Relaxed structures: amorphous Sb26As14Se60

A learned potential made each cell by melting and quenching, and DFT then relaxed it at 0 K.

A cell of the glass, with its volume free (14 As, 26 Sb and 60 Se atoms), relaxed in r2SCAN+rVV10:
100
Lattice="14.3637 0 0 0 14.3637 0 0 0 14.3637" pbc="T T T"
As 11.418 7.544 0.136
As 11.33 5.095 0.351
Sb 6.427 8.312 0.43
Sb 2.899 0.614 0.55
Se 10.791 1.829 0.584
Se 6.691 5.743 0.785
Se 4.832 13.185 0.765
Se 9.379 8.625 1.172
Se 7.419 1.387 1.376
Se 3.935 2.868 1.718
Sb 9.016 13.596 1.867
Se 2.673 6.575 2.138
Sb 13.136 11.423 2.082
Se 12.814 13.995 2.066
Se 3.355 10.418 2.193
Se 7.385 11.583 2.274
Se 12.413 7.51 2.356
Sb 1.343 8.775 2.51
Se 14.308 3.569 2.718
Se 2.055 14.098 2.842
Se 9.552 5.548 3.395
Sb 6.977 5.762 3.419
As 10.224 7.938 3.358
Se 10.887 11.057 3.428
Sb 5.701 0.772 3.556
As 1.905 4.803 3.629
Se 6.96 8.392 3.864
Se 11.052 1.664 4.299
Sb 2.057 1.88 4.317
Se 6.828 2.797 4.712
As 7.696 11.586 4.668
Se 13.854 12.413 4.945
Se 7.738 13.975 4.86
Sb 12.999 3.29 5.108
As 5.035 8.868 5.29
Se 4.45 5.24 5.391
Se 5.393 11.275 5.384
Se 0.823 5.942 5.47
Se 12.964 8.48 5.588
Sb 11.94 10.807 5.826
Sb 1.964 12.188 5.805
Se 3.957 0.799 5.983
Se 0.191 1.404 6.015
Sb 10.088 1.217 6.636
Se 2.169 9.717 6.553
Se 11.088 5.953 6.691
Sb 5.027 3.068 6.822
As 2.75 5.936 6.996
Sb 7.938 7.066 7.047
Se 9.307 9.289 7.07
Se 8.318 3.781 7.535
Se 5.669 8.325 7.574
Se 11.295 13.455 7.652
Se 11.925 2.624 7.909
Se 2.425 3.723 7.956
Se 7.527 12.651 8.142
Sb 12.212 7.782 8.193
Se 1.366 12.918 8.206
As 10.509 4.501 8.502
Se 0.457 7.386 8.624
Sb 0.568 10.215 8.573
Sb 7.977 10.299 9.138
As 9.533 13.427 9.332
Se 6.032 1.613 9.387
Se 5.109 5.457 9.542
Se 8.498 6.823 9.596
Sb 3.852 11.994 9.629
As 7.899 2.935 9.747
Se 0.277 1.512 9.853
Se 10.1 11.311 10.325
Se 12.129 5.879 10.401
Sb 3.87 3.345 10.492
Se 2.325 10.078 10.528
As 7.107 5.226 10.815
Se 13.254 12.576 10.938
Se 11.182 1.609 11.281
Se 12.55 9.097 11.318
Se 3.449 14.027 11.266
Sb 14.2 7.05 11.398
As 5.651 8.779 11.371
Sb 13.39 3.116 11.542
Se 5.647 11.189 11.561
Sb 0.833 14.135 11.7
Se 2.061 4.289 12.165
Se 5.554 3.205 12.588
Se 7.744 8.403 12.564
As 13.651 10.818 12.628
As 9.576 2.323 12.921
Se 9.741 4.719 12.931
Se 4.239 7.979 13.175
Se 0.011 1.549 13.535
Sb 6.56 0.046 13.587
Se 8.662 12.892 13.684
Se 13.535 5.546 13.824
Sb 12.191 14.254 13.934
Sb 2.85 10.683 13.991
Sb 3.987 4.666 14.095
Se 11.771 11.079 14.141
Se 1.077 12.7 14.167
Se 0.847 8.943 14.3

A cell of the glass, with its volume free (14 As, 26 Sb and 60 Se atoms), relaxed in r2SCAN+rVV10:
100
Lattice="14.3569 0 0 0 14.3569 0 0 0 14.3569" pbc="T T T"
As 5.091 9.936 0.039
Se 2.351 1.173 0.231
Sb 6.399 6.221 0.17
Sb 6.269 2.521 0.487
Se 8.343 14.321 0.492
Se 4.183 4.235 0.716
Se 1.661 6.144 0.83
Sb 0.602 3.026 0.879
As 14.201 7.766 0.866
Se 9.791 3.368 0.979
Se 5.352 12.167 1.009
Se 0.052 11.831 1.14
Se 12.26 6.439 1.225
Se 2.978 9.709 1.213
Se 10.273 10.307 1.199
Se 13.133 1.114 1.399
Se 6.218 8.52 1.654
Sb 11.513 12.179 2.444
Se 7.166 5.035 2.464
Sb 2.819 0.775 2.762
Sb 8.139 10.788 2.795
Se 5.346 1.347 2.859
Sb 11.453 3.741 3.006
Se 0.388 8.491 3.108
As 1.423 6.26 3.248
Sb 4.723 4.335 3.317
Se 1.709 3.083 3.361
Se 3.689 6.835 3.739
Sb 10.977 8.225 3.724
Se 9.438 12.852 3.904
Se 10.195 1.857 4.193
Se 9.857 5.568 4.172
Sb 4.525 10.463 4.397
Se 12.484 10.655 4.426
Se 6.072 12.561 4.469
Se 8.634 9.078 4.681
Se 2.179 11.64 4.801
Se 13.588 0.391 4.928
Se 12.932 4.091 5.781
Se 6.938 3.903 5.978
Se 12.186 7.634 5.97
Sb 6.01 7.259 6.097
Sb 11.781 1.784 6.283
As 11.059 5.561 6.323
Sb 11.443 12.294 6.267
Se 1.308 8.625 6.457
Se 8.129 0.355 6.667
Sb 5.545 1.759 6.702
As 2.755 5.179 6.761
Se 5.081 9.651 6.823
Sb 0.806 0.035 6.971
As 1.875 10.86 7.032
Sb 6.96 12.292 6.987
Se 2.911 2.789 7.162
Se 8.145 7.143 7.603
Se 10.227 10.433 7.628
Se 14.026 11.986 7.595
Se 4.563 13.134 7.69
Se 4.527 6.226 8.05
Se 0.926 5.606 8.34
Sb 7.444 4.691 8.403
Se 9.811 3.339 8.464
Se 13.853 1.449 8.614
As 1.334 7.941 8.796
Se 13.31 8.27 9.086
Se 11.088 13.907 9.086
Sb 8.729 1.042 9.164
Se 5.92 2.13 9.241
Sb 10.128 11.659 9.936
Se 7.599 12.616 9.935
Sb 1.739 2.542 9.965
Sb 4.804 13.945 10.196
Se 2.231 0.009 10.267
As 13.083 10.308 10.309
Se 10.469 7.704 10.412
Sb 6.24 10.36 10.398
Se 1.004 10.99 10.625
Sb 13.046 4.255 10.738
As 5.031 5.069 11.313
Se 4.256 11.533 11.508
Sb 8.169 7.508 11.555
Se 14.078 6.226 12.042
Se 14.229 2.36 12.089
Se 3.22 3.805 12.085
Se 10.79 4.406 12.077
As 11.061 1.131 12.356
Se 7.834 9.974 12.375
Se 6.914 4.197 12.617
Se 4.795 7.164 12.581
As 1.045 9.472 12.553
Se 8.695 1.081 12.738
Se 12.998 9.731 12.736
Sb 11.652 6.983 12.796
Se 5.219 0.751 13.133
Se 11.493 13.343 13.311
As 6.614 13.168 13.578
Sb 14.024 13.885 13.875
As 11.725 2.994 13.989
Se 8.94 7.026 13.994
As 1.918 11.267 14.086

A cell of the glass, with its volume free (14 As, 26 Sb and 60 Se atoms), relaxed in r2SCAN+rVV10:
100
Lattice="14.4462 0 0 0 14.4462 0 0 0 14.4462" pbc="T T T"
As 14.163 3.922 0.026
Se 6.132 3.425 0.139
Sb 6.424 6.017 0.105
Se 13.134 12.093 0.103
Se 2.986 5.718 0.186
Se 6.07 14.417 0.278
Se 0.932 0.689 0.898
As 9.245 8.327 0.881
Se 9.678 14.291 1.025
Se 12.036 4.04 1.237
Sb 4.079 12.985 1.37
As 13.283 14.023 1.5
Se 5.234 10.665 1.61
Se 7.865 2.986 1.689
Sb 2.73 7.799 1.784
As 7.626 0.602 2.052
Sb 12.923 10.56 2.267
Se 6.529 6.437 2.71
Sb 3.759 2.091 2.838
Se 10.415 7.531 2.831
Se 10.481 11.338 2.876
As 7.103 11.602 2.88
Se 0.714 6.732 2.963
As 4.501 5.373 3.441
Se 14.039 12.727 3.416
Se 1.585 3.385 3.54
Sb 12.538 3.088 3.607
Se 10.383 1.785 3.805
As 0.79 1.187 4.263
Se 2.276 10.08 4.298
Se 7.339 9.729 4.36
Se 2.972 0.209 4.496
Se 5.268 3.342 4.548
Se 5.973 13.066 4.467
Sb 9.99 9.422 4.581
Sb 9.057 4.547 4.851
Se 11.648 5.315 4.9
Sb 1.396 7.71 5.249
Se 13.338 9.084 5.307
Sb 11.399 13.944 5.297
Se 4.098 6.641 5.42
As 0.371 10.912 5.527
Se 8.249 6.864 5.756
Se 0.157 5.236 6.475
Se 0.483 1.287 6.647
As 12.525 1.595 6.719
Sb 6.727 11.858 6.712
Se 9.219 14.344 6.664
Se 9.356 3.558 7.211
Sb 3.264 4.478 7.282
Se 4.677 10.4 7.269
Se 12.036 12.045 7.262
Sb 3.142 12.436 7.411
Sb 11.971 4.485 7.47
Se 5.532 14.187 7.566
Se 5.81 4.566 7.889
Se 1.11 10.589 7.93
Sb 8.534 6.389 8.263
Sb 0.308 6.862 8.485
Se 11.22 6.946 8.514
Se 7.304 8.745 8.468
Sb 14.134 12.866 8.549
Se 2.867 6.575 8.803
Se 12.255 0.994 9.035
Sb 10.201 13.738 8.991
Se 2.779 2.542 9.347
As 12.434 9.895 9.668
Se 8.381 1.119 9.952
Se 2.99 12.692 10.015
Sb 5.812 3.204 10.091
Se 13.983 4.921 10.073
Se 6.994 11.987 10.246
Sb 5.286 13.948 10.165
Sb 5.909 7.581 10.364
Se 10.184 9.813 10.514
As 9.684 2.973 10.734
Se 13.393 11.823 10.794
Se 7.895 4.577 11.043
Se 4.095 9.286 10.971
Sb 12.155 6.307 11.288
Se 13.532 8.523 11.371
As 2.448 3.491 11.513
Se 4.511 4.748 11.76
Se 11.307 14.154 12.211
Se 7.459 8.56 12.26
Sb 5.965 10.649 12.311
Se 13.34 2.707 12.533
As 10.818 10.77 12.684
Sb 1.739 7.097 12.804
Se 3.343 1.674 12.867
Sb 1.458 14.343 12.919
Sb 8.786 13.988 13.029
Se 9.584 2.792 13.158
Se 3.19 12.433 13.441
Se 8.718 11.378 13.634
Se 13.764 6.218 13.723
As 11.563 1.549 13.814
Se 11.274 8.825 14.093
Se 1.558 9.168 14.332
Se 9.071 6.088 14.441

A cell of the glass, with its volume free (14 As, 26 Sb and 60 Se atoms), relaxed in r2SCAN+rVV10:
100
Lattice="14.3957 0 0 0 14.3957 0 0 0 14.3957" pbc="T T T"
Se 13.311 2.726 0.039
Se 7.307 11.486 0.001
Se 13.769 9.907 0.219
Se 1.292 14.206 0.167
Sb 11.826 11.772 0.259
As 3.543 0.661 0.411
Se 9.82 13.999 0.462
As 4.995 11.155 0.565
As 4.385 7.656 0.838
Sb 7.238 13.956 0.918
As 11.98 4.399 1.147
Se 13.352 6.315 1.066
Sb 1.582 5.243 1.198
Se 4.447 5.323 1.244
Se 1.965 7.834 1.204
Se 8.54 5.175 1.367
Se 6.625 2.081 1.509
As 9.074 7.488 1.734
Se 5.017 12.923 2.213
Se 3.079 1.964 2.432
Se 10.886 10.616 2.418
Sb 13.242 9.543 2.776
Sb 13.907 1.586 2.877
Sb 10.081 1.245 2.955
Se 0.367 11.664 3.182
Se 12.131 14.097 3.17
As 7.115 7.817 3.264
Se 8.393 13.557 3.411
Se 12.225 3.497 3.523
Se 7.469 10.151 3.647
Se 1.009 5.101 3.763
Sb 2.512 14.205 3.776
Se 4.018 8.907 3.889
Se 11.663 6.738 4.534
Se 6.23 3.672 4.794
Sb 3.253 5.706 4.848
As 1.856 9.092 4.994
Se 0.715 1.107 5.197
Sb 5.435 10.652 5.236
Sb 8.751 4.135 5.278
Se 7.978 7.058 5.409
Sb 7.201 0.444 5.486
Se 9.681 1.582 5.633
As 10.126 8.279 5.583
Sb 0.061 12.107 5.768
Se 4.186 13.922 5.777
Se 13.132 9.847 6.025
Se 2.02 7.275 6.559
Se 2.304 10.802 6.574
Se 11.626 13.134 6.611
Se 3.095 3.826 6.686
Se 7.873 12.627 6.722
Sb 11.513 5.323 6.775
Sb 5.731 4.116 7.359
Se 5.221 7.213 7.408
As 6.57 9.249 7.355
As 11.383 10.873 7.399
Se 13.881 5.257 7.678
Sb 3.366 0.932 7.843
Se 8.414 4.281 7.829
Se 10.591 7.559 7.834
Sb 14.341 2.531 8.054
Se 5.816 1.686 8.338
Se 0.185 13.977 8.735
Se 11.851 2.242 8.757
Se 5.226 10.443 9.004
As 7.481 13.137 9.073
Sb 13.716 8.524 9.22
Sb 11.832 14.045 9.252
Se 9.024 0.569 9.362
Se 12.52 10.846 9.571
Se 3.526 13.473 9.696
Sb 2.128 5.242 9.812
Se 1.919 8.667 9.797
As 5 7.295 9.912
Se 8.858 11.338 9.909
Se 4.804 4.866 10.179
Se 1.21 2.852 10.329
Se 7.364 7.544 10.432
As 1.424 14.034 10.799
Sb 6.829 10.096 11.055
Se 13.265 7.488 11.592
Se 0.716 11.872 11.699
Se 12.358 0.313 12.026
Sb 12.15 2.896 12
Se 10.202 6.305 12.072
Sb 9.455 0.18 12.151
Se 1.793 5.639 12.348
Sb 1.745 8.25 12.414
Se 9.574 2.76 12.464
Se 6.636 0.34 12.676
Se 4.426 8.25 12.804
Se 10.544 10.569 12.752
Se 4.114 12.288 12.988
Sb 7.939 5.894 13.234
Se 3.465 2.5 13.25
Sb 6.051 2.787 13.458
Sb 11.52 8.203 13.455
As 1.871 11.945 13.798
Se 7.68 8.267 14.271

A cell of the glass, with its volume free (14 As, 26 Sb and 60 Se atoms), relaxed in r2SCAN+rVV10:
100
Lattice="14.3567 0 0 0 14.3567 0 0 0 14.3567" pbc="T T T"
Sb 10.369 1.076 0.183
Sb 5.814 8.615 0.25
Se 4.698 3.105 0.415
Se 14.063 6.215 0.564
Se 9.261 12.277 0.649
Sb 2.218 5.319 0.909
Se 5.831 6.071 0.971
Se 3.062 14.276 1.082
Se 3.318 8.965 1.2
Se 10.562 7.029 1.526
Se 0.856 3.167 1.599
As 0.388 0.239 1.774
Se 8.72 3.427 1.927
Se 0.077 12.189 1.96
Sb 7.147 11.925 2.143
Sb 12.571 8.575 2.187
Se 7.032 9.274 2.408
Sb 4.055 1.879 2.624
Sb 7.68 5.669 2.809
Se 12.438 1.325 3.115
Sb 11.768 12.716 3.06
Se 6.189 0.511 3.231
Se 10.847 10.236 3.241
Se 2.661 5.878 3.409
As 3.923 9.563 3.455
Se 3.966 11.987 3.503
Sb 12.352 4.891 3.711
Sb 7.86 2.303 4.137
Se 1.563 9.227 4.157
As 1.87 3.799 4.321
Se 1.606 0.536 4.446
Se 6.128 4.245 4.364
Se 13.014 7.28 4.405
Sb 1.416 12.176 4.525
Se 9.359 13.104 4.488
Se 9.162 7.852 5.049
Sb 13.539 0.956 5.381
Se 10.295 4.345 5.356
Se 12.964 12.61 5.435
Se 14.1 4.038 5.542
Se 8.016 9.797 5.715
As 10.012 11.204 5.821
Se 4.634 7.468 6.075
Se 3.275 3.484 6.216
As 4.199 13.736 6.267
Se 6.24 12.402 6.568
Sb 2.478 8.859 6.658
Sb 10.421 0.3 7.038
Sb 9.542 6.178 7.062
Se 1.177 6.723 7.176
Se 2.436 12.391 7.151
Se 8.16 1.551 7.553
Sb 3.541 5.655 7.705
Se 12.025 6.706 7.697
Se 13.813 10.004 7.799
As 11.593 9.047 7.877
Se 6.465 4.93 8.136
Se 9.627 12.404 8.104
Se 4.576 0.738 8.277
As 1.061 1.784 8.615
As 12.986 2.657 8.552
Sb 5.432 9.738 8.662
Sb 6.936 13.786 8.65
Se 7.778 8.592 8.838
Se 12.041 0.561 9.136
Se 2.111 3.662 9.743
Se 2.133 10.353 9.875
Sb 6.819 3.123 10.001
As 0.275 5.242 9.959
As 6.782 6.661 9.989
Se 4.591 7.673 10.131
Se 11.22 8.611 10.229
As 14.219 9.678 10.224
Sb 3.142 13.381 10.453
Se 0.87 0.467 10.568
Se 5.537 11.445 10.644
Se 12.849 3.722 10.736
Se 9.081 4.064 10.826
Se 13.1 11.751 10.848
As 11.013 10.731 11.383
Se 4.769 0.669 11.795
Se 1.563 6.174 11.8
As 8.207 0.064 11.889
Se 5.565 4.6 11.873
Se 10.592 14.284 12.201
Sb 2.984 10.088 12.371
As 14.082 7.358 12.797
Se 8.225 7.457 12.773
Sb 7.81 11.856 12.841
Se 2.189 12.486 12.815
Sb 7.853 4.779 13.092
Se 0.529 9.564 13.243
Sb 10.749 7.14 13.263
Sb 3.016 1.644 13.411
Sb 13.881 2.953 13.586
Se 11.285 9.665 13.58
Se 7.849 1.462 13.797
Se 13.644 0.351 13.891
Se 11.405 3.497 14.124
Se 5.681 11.997 14.306

A cell of the glass, with its volume free (14 As, 26 Sb and 60 Se atoms), relaxed in r2SCAN+rVV10:
100
Lattice="14.3643 0 0 0 14.3643 0 0 0 14.3643" pbc="T T T"
Se 3.557 6.235 0.091
Se 14.306 7.186 0.384
Se 6.828 13.861 0.352
As 10.496 7.362 0.629
As 5.226 7.908 0.744
Se 1.544 13.254 0.812
Se 7.108 6.268 1.084
Se 2.403 9.678 1.297
Sb 5.312 4.126 1.441
Se 7.346 10.168 1.373
Se 3.646 1.763 1.613
Se 12.165 1.782 1.668
Se 11.112 9.335 1.791
Se 0.877 4.093 2.1
Se 9.78 13.327 2.283
Sb 0.268 8.767 2.596
Sb 12.378 13.659 2.644
Se 7.287 2.958 2.835
Se 11.918 5.156 2.812
Se 4.081 12.542 2.905
Sb 5.52 0.418 2.979
As 13.349 3.237 3.239
Sb 6.369 11.457 3.425
Sb 2.561 2.958 3.85
Se 4.311 5.167 3.935
Se 0.974 0.79 4.114
Sb 9.679 0.87 4.054
Se 1.393 7.003 4.059
Sb 10.913 8.529 4.345
Se 4.904 9.507 4.381
Se 1.083 11.061 4.473
As 10.705 4.257 4.716
Se 8.761 5.631 4.83
Se 8.541 9.577 4.791
Se 11.554 10.985 4.843
Sb 6.752 7.792 5.043
Se 11.906 0.071 5.131
Sb 6.269 3.736 5.147
Se 4.528 1.576 5.188
Se 7.906 14.15 5.698
Sb 2.054 8.76 5.922
Se 1.433 3.836 6.019
As 0.07 1.817 6.112
Sb 13.687 11.092 6.403
Sb 2.706 13.073 6.442
Se 12.077 5.128 6.511
Se 7.975 1.862 6.893
Se 14.032 8.603 6.999
Se 2.458 6.497 7.74
Se 6.072 8.517 7.654
Se 1.07 0.332 7.779
Se 10.855 8.444 7.827
As 6.088 11.012 7.783
As 8.593 11.223 7.837
Se 4.924 13.786 7.827
Sb 10.066 5.907 7.937
Se 4.196 2.957 8.06
Se 2.285 11.169 8.104
As 10.769 13.547 8.433
Se 11.131 1.59 8.528
Sb 5.004 5.392 8.46
As 6.274 1.94 8.848
As 9.315 9.404 9.418
Se 0.325 3.728 9.499
Se 7.314 4.036 9.528
Se 7.494 7.84 9.458
Se 8.637 13.006 9.461
As 13.23 0.973 9.948
Sb 2.727 7.898 9.907
Se 5.603 10.868 10.107
Sb 3.884 12.866 10.05
Se 11.232 5.456 10.191
Se 12.229 13.162 10.322
Sb 13.799 9.838 10.591
Sb 9.977 3.005 10.917
Se 4.12 5.868 10.855
Sb 2.266 2.675 10.964
Se 0.366 7.398 10.961
Se 5.491 0.355 11.168
Se 1.126 0.324 11.526
As 13.647 4.423 11.57
Se 12.381 2.301 12.026
Se 9.268 0.58 12.127
Se 1.174 11.082 12.071
Se 11.962 9.942 12.493
As 11.487 7.602 12.731
Sb 7.551 5.473 12.898
Se 5.601 8.591 12.851
Se 1.266 3.971 12.975
Se 9.101 8.033 13.049
Sb 6.742 10.98 13.328
Se 4.248 11.693 13.312
Se 6.272 3.033 13.411
Se 9.783 4.271 13.412
Sb 4.546 14.269 13.547
Se 12.584 13.34 13.744
As 1.938 8.074 13.857
Sb 0.116 0.761 14.022
Sb 8.463 1.661 14.246
Sb 14.286 11.375 14.352
